Relaxed crystal structures

W3Pb (P4/mmm), relaxed in r2SCAN:
{"group": "P4/mmm", "cell": {"a": 3.191, "c": 23.114}, "sites": [["W", "1a", 0, 0, 0], ["W", "2g", 0, 0, 0.1355], ["W", "2g", 0, 0, 0.2677], ["W", "2h", 0.5, 0.5, 0.0684], ["W", "2h", 0.5, 0.5, 0.2052], ["Pb", "1d", 0.5, 0.5, 0.5], ["Pb", "2h", 0.5, 0.5, 0.358]]}

W3Pb (P4/nmm), relaxed in r2SCAN:
{"group": "P4/nmm", "origin": 2, "cell": {"a": 3.189, "c": 152.447}, "sites": [["W", "2c", 0.25, 0.25, 0.0052], ["W", "2c", 0.75, 0.75, 0.0155], ["W", "2c", 0.25, 0.25, 0.0259], ["W", "2c", 0.75, 0.75, 0.0362], ["W", "2c", 0.25, 0.25, 0.0466], ["W", "2c", 0.75, 0.75, 0.0569], ["W", "2c", 0.25, 0.25, 0.0673], ["W", "2c", 0.75, 0.75, 0.0776], ["W", "2c", 0.25, 0.25, 0.088], ["W", "2c", 0.75, 0.75, 0.0983], ["W", "2c", 0.25, 0.25, 0.1087], ["W", "2c", 0.75, 0.75, 0.119], ["W", "2c", 0.25, 0.25, 0.1294], ["W", "2c", 0.75, 0.75, 0.1397], ["W", "2c", 0.25, 0.25, 0.1501], ["W", "2c", 0.75, 0.75, 0.1604], ["W", "2c", 0.25, 0.25, 0.1708], ["W", "2c", 0.75, 0.75, 0.1811], ["W", "2c", 0.25, 0.25, 0.1914], ["W", "2c", 0.75, 0.75, 0.2018], ["W", "2c", 0.25, 0.25, 0.2121], ["W", "2c", 0.75, 0.75, 0.2225], ["W", "2c", 0.25, 0.25, 0.2328], ["W", "2c", 0.75, 0.75, 0.2432], ["W", "2c", 0.25, 0.25, 0.2535], ["W", "2c", 0.75, 0.75, 0.2639], ["W", "2c", 0.25, 0.25, 0.2743], ["W", "2c", 0.75, 0.75, 0.2844], ["W", "2c", 0.25, 0.25, 0.295], ["W", "2c", 0.75, 0.75, 0.3044], ["Pb", "2c", 0.25, 0.25, 0.3183], ["Pb", "2c", 0.75, 0.75, 0.3389], ["Pb", "2c", 0.25, 0.25, 0.3572], ["Pb", "2c", 0.75, 0.75, 0.3768], ["Pb", "2c", 0.25, 0.25, 0.3956], ["Pb", "2c", 0.75, 0.75, 0.4146], ["Pb", "2c", 0.25, 0.25, 0.4336], ["Pb", "2c", 0.75, 0.75, 0.4525], ["Pb", "2c", 0.25, 0.25, 0.4716], ["Pb", "2c", 0.75, 0.75, 0.4905]]}

W3Pb (Cmcm), relaxed in r2SCAN:
{"group": "Cmcm", "cell": {"a": 3.192, "b": 222.443, "c": 4.461}, "sites": [["W", "4c", 0, 0.005, 0.25], ["W", "4c", 0.5, 0.005, 0.75], ["W", "4c", 0, 0.0151, 0.75], ["W", "4c", 0.5, 0.0151, 0.25], ["W", "4c", 0, 0.0252, 0.25], ["W", "4c", 0.5, 0.0252, 0.75], ["W", "4c", 0, 0.0352, 0.75], ["W", "4c", 0.5, 0.0352, 0.25], ["W", "4c", 0, 0.0453, 0.25], ["W", "4c", 0.5, 0.0453, 0.75], ["W", "4c", 0, 0.0554, 0.75], ["W", "4c", 0.5, 0.0554, 0.25], ["W", "4c", 0, 0.0654, 0.25], ["W", "4c", 0.5, 0.0654, 0.75], ["W", "4c", 0, 0.0755, 0.75], ["W", "4c", 0.5, 0.0755, 0.25], ["W", "4c", 0, 0.0856, 0.25], ["W", "4c", 0.5, 0.0855, 0.75], ["W", "4c", 0, 0.0956, 0.75], ["W", "4c", 0.5, 0.0956, 0.25], ["W", "4c", 0, 0.1057, 0.25], ["W", "4c", 0.5, 0.1057, 0.75], ["W", "4c", 0, 0.1158, 0.75], ["W", "4c", 0.5, 0.1157, 0.25], ["W", "4c", 0, 0.1258, 0.25], ["W", "4c", 0.5, 0.1258, 0.75], ["W", "4c", 0, 0.1358, 0.75], ["W", "4c", 0.5, 0.1359, 0.25], ["W", "4c", 0, 0.1458, 0.25], ["W", "4c", 0.5, 0.1457, 0.75], ["Pb", "4c", 0, 0.1568, 0.75], ["Pb", "4c", 0.5, 0.1671, 0.25], ["Pb", "4c", 0, 0.1766, 0.75], ["Pb", "4c", 0.5, 0.1864, 0.25], ["Pb", "4c", 0, 0.1962, 0.75], ["Pb", "4c", 0.5, 0.206, 0.25], ["Pb", "4c", 0, 0.2158, 0.75], ["Pb", "4c", 0.5, 0.2255, 0.25], ["Pb", "4c", 0, 0.2354, 0.75], ["Pb", "4c", 0.5, 0.2451, 0.25]]}

W3Pb (Pmmn), relaxed in r2SCAN:
{"group": "Pmmn", "origin": 2, "cell": {"a": 3.186, "b": 3.177, "c": 155.389}, "sites": [["W", "2a", 0.25, 0.25, 0.0051], ["W", "2a", 0.75, 0.75, 0.0153], ["W", "2a", 0.25, 0.25, 0.0254], ["W", "2a", 0.75, 0.75, 0.0356], ["W", "2a", 0.25, 0.25, 0.0458], ["W", "2a", 0.75, 0.75, 0.0559], ["W", "2a", 0.25, 0.25, 0.0661], ["W", "2a", 0.75, 0.75, 0.0763], ["W", "2a", 0.25, 0.25, 0.0864], ["W", "2a", 0.75, 0.75, 0.0966], ["W", "2a", 0.25, 0.25, 0.1068], ["W", "2a", 0.75, 0.75, 0.1169], ["W", "2a", 0.25, 0.25, 0.1271], ["W", "2a", 0.75, 0.75, 0.1373], ["W", "2a", 0.25, 0.25, 0.1474], ["W", "2a", 0.75, 0.75, 0.1576], ["W", "2a", 0.25, 0.25, 0.1678], ["W", "2a", 0.75, 0.75, 0.1779], ["W", "2a", 0.25, 0.25, 0.1881], ["W", "2a", 0.75, 0.75, 0.1983], ["W", "2a", 0.25, 0.25, 0.2084], ["W", "2a", 0.75, 0.75, 0.2186], ["W", "2a", 0.25, 0.25, 0.2287], ["W", "2a", 0.75, 0.75, 0.2389], ["W", "2a", 0.25, 0.25, 0.2491], ["W", "2a", 0.75, 0.75, 0.2593], ["W", "2a", 0.25, 0.25, 0.2695], ["W", "2a", 0.75, 0.75, 0.2795], ["W", "2a", 0.25, 0.25, 0.2898], ["W", "2a", 0.75, 0.75, 0.2992], ["Pb", "2a", 0.25, 0.25, 0.3125], ["Pb", "2a", 0.25, 0.25, 0.3332], ["Pb", "2b", 0.75, 0.25, 0.3534], ["Pb", "2a", 0.25, 0.25, 0.3727], ["Pb", "2b", 0.75, 0.25, 0.3925], ["Pb", "2a", 0.25, 0.25, 0.412], ["Pb", "2b", 0.75, 0.25, 0.4316], ["Pb", "2a", 0.25, 0.25, 0.4512], ["Pb", "2b", 0.75, 0.25, 0.4708], ["Pb", "2a", 0.25, 0.25, 0.4905]]}

W3Pb (Pm-3n), relaxed in r2SCAN:
{"group": "Pm-3n", "cell": {"a": 5.168}, "sites": [["Pb", "2a", 0, 0, 0], ["W", "6c", 0.25, 0, 0.5]]}

W3Pb (C2/m), relaxed in r2SCAN:
{"group": "C2/m", "cell": {"a": 13.389, "b": 3.193, "c": 73.278, "beta": 90.43}, "sites": [["W", "4i", 0.084, 0, 0.0153], ["W", "4i", 0.4173, 0, 0.0153], ["W", "4i", 0.7506, 0, 0.0153], ["W", "4i", 0.2519, 0, 0.0458], ["W", "4i", 0.5852, 0, 0.0458], ["W", "4i", 0.9186, 0, 0.0458], ["W", "4i", 0.0865, 0, 0.0763], ["W", "4i", 0.4198, 0, 0.0763], ["W", "4i", 0.7531, 0, 0.0763], ["W", "4i", 0.2544, 0, 0.1069], ["W", "4i", 0.5877, 0, 0.1069], ["W", "4i", 0.9211, 0, 0.1069], ["W", "4i", 0.089, 0, 0.1374], ["W", "4i", 0.4223, 0, 0.1374], ["W", "4i", 0.7556, 0, 0.1374], ["W", "4i", 0.2569, 0, 0.168], ["W", "4i", 0.5902, 0, 0.168], ["W", "4i", 0.9236, 0, 0.168], ["W", "4i", 0.0915, 0, 0.1986], ["W", "4i", 0.4248, 0, 0.1986], ["W", "4i", 0.7581, 0, 0.1985], ["W", "4i", 0.2594, 0, 0.2291], ["W", "4i", 0.5928, 0, 0.2291], ["W", "4i", 0.9259, 0, 0.2291], ["W", "4i", 0.0938, 0, 0.2596], ["W", "4i", 0.4276, 0, 0.2595], ["W", "4i", 0.7605, 0, 0.2598], ["W", "4i", 0.2616, 0, 0.2898], ["W", "4i", 0.5956, 0, 0.2897], ["W", "4i", 0.9286, 0, 0.2895], ["Pb", "4i", 0.1303, 0, 0.3244], ["Pb", "4i", 0.3988, 0, 0.3237], ["Pb", "4i", 0.4967, 0, 0.3667], ["Pb", "4i", 0.7599, 0, 0.3652], ["Pb", "4i", 0.8989, 0, 0.405], ["Pb", "4i", 0.1561, 0, 0.4018], ["Pb", "4i", 0.2816, 0, 0.4437], ["Pb", "4i", 0.5446, 0, 0.4408], ["Pb", "4i", 0.6771, 0, 0.4826], ["Pb", "4i", 0.9378, 0, 0.4789]]}

W3Pb (P21/m), relaxed in r2SCAN:
{"group": "P2_1/m", "cell": {"a": 3.181, "b": 3.187, "c": 154.188, "beta": 90.37}, "sites": [["W", "2e", 0.158, 0.25, 0.1986], ["W", "2e", 0.1644, 0.25, 0.2185], ["W", "2e", 0.1711, 0.25, 0.2389], ["W", "2e", 0.1777, 0.25, 0.2593], ["W", "2e", 0.1842, 0.25, 0.2798], ["W", "2e", 0.1906, 0.25, 0.3003], ["W", "2e", 0.197, 0.25, 0.3208], ["W", "2e", 0.2032, 0.25, 0.3413], ["W", "2e", 0.2094, 0.25, 0.3617], ["W", "2e", 0.2156, 0.25, 0.3822], ["W", "2e", 0.2216, 0.25, 0.4027], ["W", "2e", 0.2277, 0.25, 0.4232], ["W", "2e", 0.2336, 0.25, 0.4437], ["W", "2e", 0.2396, 0.25, 0.4642], ["W", "2e", 0.2455, 0.25, 0.4846], ["W", "2e", 0.2515, 0.25, 0.5051], ["W", "2e", 0.2574, 0.25, 0.5256], ["W", "2e", 0.2634, 0.25, 0.5461], ["W", "2e", 0.2693, 0.25, 0.5666], ["W", "2e", 0.2753, 0.25, 0.587], ["W", "2e", 0.2814, 0.25, 0.6075], ["W", "2e", 0.2875, 0.25, 0.628], ["W", "2e", 0.2937, 0.25, 0.6485], ["W", "2e", 0.2999, 0.25, 0.669], ["W", "2e", 0.3062, 0.25, 0.6894], ["W", "2e", 0.3126, 0.25, 0.7099], ["W", "2e", 0.3191, 0.25, 0.7304], ["W", "2e", 0.3256, 0.25, 0.7509], ["W", "2e", 0.3323, 0.25, 0.7714], ["W", "2e", 0.339, 0.25, 0.7919], ["Pb", "2e", 0.2987, 0.25, 0.8356], ["Pb", "2e", 0.3057, 0.25, 0.8747], ["Pb", "2e", 0.3157, 0.25, 0.9133], ["Pb", "2e", 0.3446, 0.25, 0.9518], ["Pb", "2e", 0.3496, 0.25, 0.8148], ["Pb", "2e", 0.3608, 0.25, 0.9903], ["Pb", "2e", 0.3912, 0.25, 0.0289], ["Pb", "2e", 0.4066, 0.25, 0.0674], ["Pb", "2e", 0.4473, 0.25, 0.1059], ["Pb", "2e", 0.4707, 0.25, 0.1444]]}
